Relaxed structures from a DFT study of one Ni atom on free-standing monolayer 1H-MoS2 with a 21.8° tilt boundary of pentagons and heptagons, with S-S bonds

They can include metastable forms and reference structures, such as a clean host or a free molecule. Learned potentials proposed many of the starting structures, and made any amorphous part.

A slab (Mo40NiS80, net moment 2 μB), relaxed in r2SCAN+rVV10:
121
Lattice="16.932 0 0 0 20.971 0 0 0 17" pbc="T T F"
S 6.627 1.037 6.814
S 2.373 8.19 6.831
S 10.815 8.2 6.826
S 5.465 9.034 6.796
S 13.916 9.043 6.779
S 5.465 11.937 6.796
S 13.915 11.926 6.779
S 2.372 12.781 6.83
S 10.814 12.771 6.825
S 6.626 19.934 6.814
S 3.732 0.001 6.891
S 12.184 -0.001 6.946
S 15.102 1.054 6.909
S 9.714 1.787 6.949
S 4.179 3.045 6.889
S 12.678 3.053 6.884
S 7.276 3.968 6.911
S 15.728 4.048 6.899
S 1.804 4.995 6.894
S 10.261 5.004 6.881
S 4.815 6.044 6.892
S 13.262 6.072 6.876
S 7.918 7.154 6.892
S 16.387 7.194 6.876
S 8.4 10.485 6.896
S 16.869 10.485 6.881
S 7.916 13.817 6.892
S 16.386 13.776 6.876
S 4.814 14.928 6.892
S 13.26 14.898 6.875
S 1.803 15.977 6.893
S 10.259 15.967 6.881
S 15.726 16.922 6.899
S 7.274 17.003 6.911
S 4.177 17.927 6.889
S 12.676 17.918 6.884
S 9.713 19.184 6.949
S 15.099 19.914 6.909
S 1.203 1.768 7.033
S 1.2 19.206 7.034
Mo 0.024 5.449 8.43
Mo 8.487 5.39 8.439
Mo 2.983 6.406 8.433
Mo 11.433 6.418 8.423
Mo 6.09 7.385 8.421
Mo 14.547 7.408 8.406
Mo 0.61 8.682 8.4
Mo 9.065 8.665 8.41
Mo 3.756 9.326 8.403
Mo 12.212 9.327 8.394
Mo 6.495 10.486 8.406
Mo 14.954 10.485 8.39
Mo 3.755 11.645 8.402
Mo 12.211 11.643 8.393
Mo 0.609 12.289 8.4
Mo 9.064 12.306 8.409
Mo 6.089 13.587 8.421
Mo 14.546 13.562 8.405
Mo 2.982 14.566 8.432
Mo 11.432 14.552 8.422
Mo 0.023 15.521 8.43
Mo 8.486 15.58 8.438
Mo 2.051 0.001 8.529
Mo 10.398 0 8.493
Mo 4.819 1.408 8.484
Mo 13.273 1.43 8.513
Mo 7.949 2.239 8.47
Mo 16.319 2.392 8.536
Mo 2.405 3.286 8.486
Mo 10.887 3.296 8.463
Mo 5.434 4.35 8.458
Mo 13.894 4.406 8.454
Mo 5.433 16.621 8.457
Mo 13.892 16.563 8.454
Mo 2.402 17.687 8.485
Mo 10.885 17.675 8.463
Mo 16.317 18.576 8.536
Mo 7.949 18.732 8.47
Mo 13.272 19.54 8.514
Mo 4.818 19.563 8.484
Ni 16.639 20.967 9.605
S 16.383 7.229 9.943
S 8.398 10.486 9.918
S 16.86 10.486 9.909
S 16.382 13.742 9.942
S 9.711 1.814 10.003
S 7.283 3.995 10
S 15.729 4.159 10.028
S 1.792 5.049 10.007
S 10.261 5.043 10
S 4.815 6.078 9.981
S 13.26 6.118 9.975
S 7.919 7.18 9.953
S 2.364 8.224 9.989
S 10.822 8.227 9.989
S 5.458 9.048 10.021
S 13.915 9.059 10.01
S 5.457 11.923 10.02
S 13.913 11.911 10.009
S 2.364 12.747 9.988
S 10.821 12.743 9.988
S 7.918 13.791 9.952
S 4.814 14.893 9.98
S 13.259 14.852 9.975
S 1.791 15.922 10.006
S 10.259 15.927 10
S 15.728 16.81 10.028
S 7.281 16.976 9.999
S 9.71 19.157 10.003
S 3.771 0 10.099
S 12.178 0 10.069
S 6.643 1.039 10.139
S 1.221 1.774 10.063
S 4.2 3.071 10.067
S 12.659 3.112 10.068
S 4.198 17.9 10.067
S 12.657 17.857 10.068
S 1.219 19.2 10.065
S 6.642 19.932 10.139
S 15.046 1.289 10.218
S 15.045 19.678 10.221

A slab (Mo40NiS80, net moment 2 μB), relaxed in r2SCAN+rVV10:
121
Lattice="16.932 0 0 0 20.971 0 0 0 17" pbc="T T F"
S 6.657 1.048 6.849
S 2.356 8.197 6.827
S 10.804 8.204 6.824
S 5.449 9.038 6.796
S 13.904 9.044 6.781
S 5.448 11.932 6.797
S 13.904 11.927 6.781
S 2.355 12.774 6.827
S 10.803 12.767 6.824
S 6.655 19.921 6.849
S 3.757 0 6.89
S 12.217 0 6.932
S 15.118 1.056 6.912
S 4.188 3.051 6.891
S 12.676 3.053 6.888
S 7.268 4.014 6.9
S 15.728 4.046 6.9
S 1.803 5 6.898
S 10.256 5.01 6.888
S 4.805 6.056 6.892
S 13.258 6.071 6.878
S 7.906 7.172 6.889
S 16.377 7.193 6.875
S 8.387 10.485 6.893
S 16.856 10.485 6.879
S 7.906 13.798 6.89
S 16.376 13.777 6.875
S 4.804 14.914 6.892
S 13.257 14.9 6.878
S 1.802 15.971 6.898
S 10.255 15.962 6.889
S 15.727 16.925 6.9
S 7.266 16.955 6.899
S 4.186 17.92 6.891
S 12.674 17.919 6.889
S 15.117 19.915 6.913
S 1.22 1.766 7.037
S 9.717 1.769 6.972
S 1.219 19.205 7.038
S 9.715 19.204 6.973
Mo 8.476 5.418 8.441
Mo 0.018 5.451 8.431
Mo 2.973 6.422 8.433
Mo 11.427 6.431 8.424
Mo 6.079 7.399 8.422
Mo 14.54 7.413 8.406
Mo 0.596 8.681 8.401
Mo 9.054 8.671 8.411
Mo 3.735 9.332 8.403
Mo 12.194 9.334 8.394
Mo 6.482 10.485 8.406
Mo 14.945 10.485 8.391
Mo 3.735 11.638 8.403
Mo 12.194 11.636 8.394
Mo 0.596 12.29 8.401
Mo 9.054 12.3 8.411
Mo 6.078 13.571 8.422
Mo 14.539 13.557 8.406
Mo 2.972 14.548 8.433
Mo 11.427 14.54 8.424
Mo 0.017 15.52 8.432
Mo 8.475 15.552 8.441
Mo 2.075 0 8.532
Mo 10.469 0.002 8.498
Mo 4.831 1.415 8.486
Mo 13.285 1.429 8.516
Mo 7.918 2.308 8.474
Mo 16.333 2.395 8.537
Mo 2.414 3.291 8.487
Mo 10.888 3.3 8.467
Mo 5.433 4.371 8.46
Mo 13.895 4.406 8.456
Mo 5.432 16.599 8.46
Mo 13.894 16.565 8.456
Mo 2.413 17.68 8.487
Mo 10.886 17.672 8.467
Mo 16.332 18.575 8.537
Mo 7.916 18.66 8.474
Mo 13.285 19.542 8.516
Mo 4.83 19.556 8.487
Ni 16.659 -0.001 9.603
S 16.372 7.228 9.946
S 8.383 10.485 9.923
S 16.847 10.485 9.912
S 16.372 13.743 9.946
S 9.714 1.797 9.99
S 7.274 4.043 10.015
S 15.73 4.157 10.031
S 1.791 5.055 10.005
S 10.256 5.05 9.998
S 4.804 6.091 9.984
S 13.257 6.118 9.976
S 7.907 7.199 9.958
S 2.347 8.231 9.994
S 10.81 8.234 9.993
S 5.441 9.053 10.022
S 13.903 9.06 10.009
S 5.44 11.917 10.022
S 13.903 11.911 10.009
S 2.347 12.739 9.994
S 10.81 12.737 9.993
S 7.906 13.771 9.958
S 4.803 14.879 9.984
S 13.256 14.853 9.976
S 1.79 15.916 10.005
S 10.255 15.921 9.998
S 15.729 16.814 10.031
S 7.273 16.926 10.016
S 9.712 19.176 9.99
S 3.797 0 10.105
S 12.212 0 10.089
S 6.673 1.051 10.108
S 1.239 1.773 10.065
S 4.208 3.078 10.069
S 12.658 3.113 10.07
S 4.207 17.892 10.069
S 12.657 17.859 10.07
S 1.238 19.198 10.065
S 6.671 19.917 10.108
S 15.063 1.29 10.219
S 15.063 19.681 10.219

A slab (Mo40NiS80), relaxed in r2SCAN+rVV10:
121
Lattice="16.932 0 0 0 20.971 0 0 0 17" pbc="T T F"
S 3.66 0 6.925
S 12.297 0 6.939
S 6.606 1.048 6.876
S 15.134 1.37 6.91
S 4.19 3.079 6.905
S 12.636 3.14 6.921
S 7.268 4.016 6.94
S 15.738 4.249 6.94
S 10.235 5.029 6.938
S 1.817 5.086 6.934
S 4.823 6.079 6.949
S 13.238 6.141 6.942
S 2.377 8.239 6.907
S 10.806 8.222 6.913
S 5.465 9.047 6.88
S 13.9 9.066 6.875
S 5.465 11.924 6.881
S 13.9 11.906 6.876
S 2.376 12.732 6.908
S 10.806 12.75 6.914
S 13.238 14.831 6.944
S 1.815 15.885 6.935
S 10.234 15.943 6.941
S 15.737 16.721 6.942
S 7.266 16.953 6.941
S 12.635 17.831 6.922
S 4.189 17.89 6.906
S 15.133 19.6 6.911
S 6.604 19.919 6.877
S 9.703 1.757 6.991
S 1.231 1.856 6.997
S 7.914 7.186 6.961
S 16.389 7.281 6.953
S 8.393 10.486 6.979
S 16.855 10.486 6.973
S 16.388 13.69 6.955
S 7.914 13.785 6.962
S 4.822 14.891 6.951
S 1.23 19.114 6.998
S 9.7 19.216 6.993
Mo 1.915 0 8.501
Mo 10.513 0.002 8.501
Ni 15.585 0 8.501
Mo 4.766 1.419 8.5
Mo 13.333 1.523 8.5
Mo 7.897 2.291 8.499
Mo 16.365 2.546 8.499
Mo 10.849 3.301 8.499
Mo 2.421 3.352 8.499
Mo 5.435 4.37 8.498
Mo 13.875 4.483 8.498
Mo 8.467 5.414 8.497
Mo 0.053 5.556 8.497
Mo 2.997 6.45 8.496
Mo 11.412 6.431 8.496
Mo 6.093 7.401 8.496
Mo 14.545 7.441 8.496
Mo 0.62 8.719 8.495
Mo 9.055 8.678 8.496
Mo 3.758 9.336 8.495
Mo 12.2 9.327 8.495
Mo 6.497 10.485 8.495
Mo 14.946 10.486 8.495
Mo 3.758 11.635 8.495
Mo 12.2 11.644 8.496
Mo 0.62 12.252 8.496
Mo 9.055 12.293 8.496
Mo 14.544 13.53 8.497
Mo 6.093 13.569 8.497
Mo 2.996 14.521 8.498
Mo 11.411 14.541 8.498
Mo 0.052 15.415 8.499
Mo 8.467 15.556 8.499
Mo 13.874 16.488 8.5
Mo 5.434 16.6 8.5
Mo 2.419 17.618 8.5
Mo 10.848 17.672 8.501
Mo 16.365 18.425 8.501
Mo 7.894 18.676 8.501
Mo 13.332 19.448 8.501
Mo 4.764 19.551 8.501
S 9.703 1.759 10.008
S 1.231 1.858 10.003
S 4.823 6.081 10.044
S 7.913 7.187 10.032
S 16.389 7.283 10.039
S 8.392 10.485 10.013
S 16.855 10.485 10.018
S 16.388 13.688 10.04
S 7.913 13.783 10.033
S 4.822 14.888 10.046
S 1.231 19.113 10.004
S 9.701 19.216 10.009
S 3.66 0 10.076
S 12.297 0.001 10.063
S 6.607 1.049 10.124
S 15.134 1.372 10.091
S 4.19 3.082 10.093
S 12.636 3.142 10.077
S 7.268 4.018 10.056
S 15.738 4.252 10.056
S 10.235 5.031 10.056
S 1.817 5.088 10.061
S 13.238 6.143 10.051
S 2.377 8.241 10.084
S 10.806 8.223 10.078
S 5.465 9.047 10.11
S 13.899 9.066 10.115
S 5.465 11.923 10.111
S 13.899 11.904 10.116
S 2.377 12.729 10.085
S 10.806 12.747 10.079
S 13.238 14.828 10.053
S 1.816 15.882 10.062
S 10.234 15.941 10.058
S 15.737 16.719 10.058
S 7.266 16.951 10.059
S 12.635 17.83 10.079
S 4.189 17.889 10.095
S 15.134 19.6 10.092
S 6.604 19.92 10.125

A slab (Mo40NiS80, net moment 2 μB), relaxed in r2SCAN+rVV10:
121
Lattice="16.932 0 0 0 20.971 0 0 0 17" pbc="T T F"
S 3.669 0 6.925
S 12.307 0 6.938
S 6.614 1.048 6.877
S 15.144 1.371 6.911
S 4.199 3.081 6.907
S 12.645 3.141 6.923
S 7.277 4.018 6.943
S 15.747 4.251 6.944
S 10.244 5.03 6.943
S 1.826 5.087 6.939
S 13.248 6.142 6.948
S 2.386 8.24 6.915
S 10.815 8.223 6.92
S 5.474 9.047 6.888
S 13.909 9.066 6.883
S 5.473 11.924 6.888
S 13.908 11.904 6.883
S 2.385 12.731 6.915
S 10.815 12.748 6.92
S 13.246 14.829 6.948
S 1.824 15.883 6.938
S 10.243 15.941 6.943
S 15.746 16.72 6.943
S 7.276 16.952 6.943
S 12.644 17.83 6.923
S 4.198 17.889 6.907
S 15.143 19.6 6.911
S 6.614 19.919 6.875
S 9.712 1.757 6.992
S 1.24 1.858 6.998
S 4.832 6.08 6.955
S 7.923 7.187 6.967
S 16.398 7.282 6.96
S 8.401 10.486 6.986
S 16.864 10.485 6.981
S 16.397 13.688 6.96
S 7.922 13.784 6.967
S 4.83 14.89 6.954
S 1.24 19.114 6.998
S 9.711 19.215 6.993
Mo 1.924 0 8.501
Mo 10.523 0.001 8.501
Ni 15.595 0 8.501
Mo 4.775 1.419 8.501
Mo 13.343 1.522 8.501
Mo 7.906 2.292 8.501
Mo 16.375 2.546 8.502
Mo 10.858 3.3 8.501
Mo 2.43 3.352 8.502
Mo 5.445 4.37 8.502
Mo 13.884 4.483 8.502
Mo 8.477 5.414 8.502
Mo 0.062 5.555 8.503
Mo 3.007 6.449 8.503
Mo 11.421 6.43 8.502
Mo 6.102 7.401 8.503
Mo 14.554 7.441 8.503
Mo 0.629 8.719 8.503
Mo 9.064 8.678 8.503
Mo 3.767 9.336 8.503
Mo 12.21 9.327 8.503
Mo 6.505 10.485 8.503
Mo 14.955 10.485 8.503
Mo 3.766 11.635 8.503
Mo 12.209 11.643 8.503
Mo 0.628 12.252 8.503
Mo 9.063 12.293 8.503
Mo 14.553 13.53 8.503
Mo 6.101 13.57 8.503
Mo 3.005 14.521 8.502
Mo 11.42 14.54 8.502
Mo 0.061 15.415 8.502
Mo 8.476 15.557 8.502
Mo 13.883 16.488 8.502
Mo 5.443 16.6 8.501
Mo 2.429 17.619 8.501
Mo 10.857 17.671 8.501
Mo 16.374 18.425 8.501
Mo 7.904 18.678 8.501
Mo 13.342 19.448 8.501
Mo 4.774 19.551 8.5
S 9.712 1.756 10.009
S 1.24 1.857 10.004
S 4.832 6.079 10.05
S 7.923 7.186 10.038
S 16.398 7.282 10.046
S 8.401 10.486 10.02
S 16.864 10.486 10.025
S 16.396 13.689 10.045
S 7.922 13.785 10.038
S 4.831 14.891 10.05
S 1.24 19.114 10.004
S 9.711 19.215 10.009
S 3.67 0 10.076
S 12.307 0 10.063
S 6.615 1.049 10.125
S 15.143 1.371 10.091
S 4.199 3.08 10.096
S 12.645 3.14 10.079
S 7.277 4.017 10.06
S 15.747 4.25 10.06
S 10.244 5.029 10.061
S 1.826 5.086 10.066
S 13.247 6.141 10.057
S 2.386 8.239 10.092
S 10.815 8.222 10.085
S 5.474 9.046 10.118
S 13.909 9.066 10.123
S 5.473 11.924 10.118
S 13.908 11.905 10.123
S 2.385 12.732 10.092
S 10.814 12.748 10.085
S 13.246 14.829 10.057
S 1.824 15.885 10.065
S 10.243 15.942 10.06
S 15.746 16.721 10.06
S 7.276 16.953 10.06
S 12.644 17.831 10.08
S 4.198 17.89 10.095
S 15.143 19.6 10.091
S 6.613 19.92 10.125
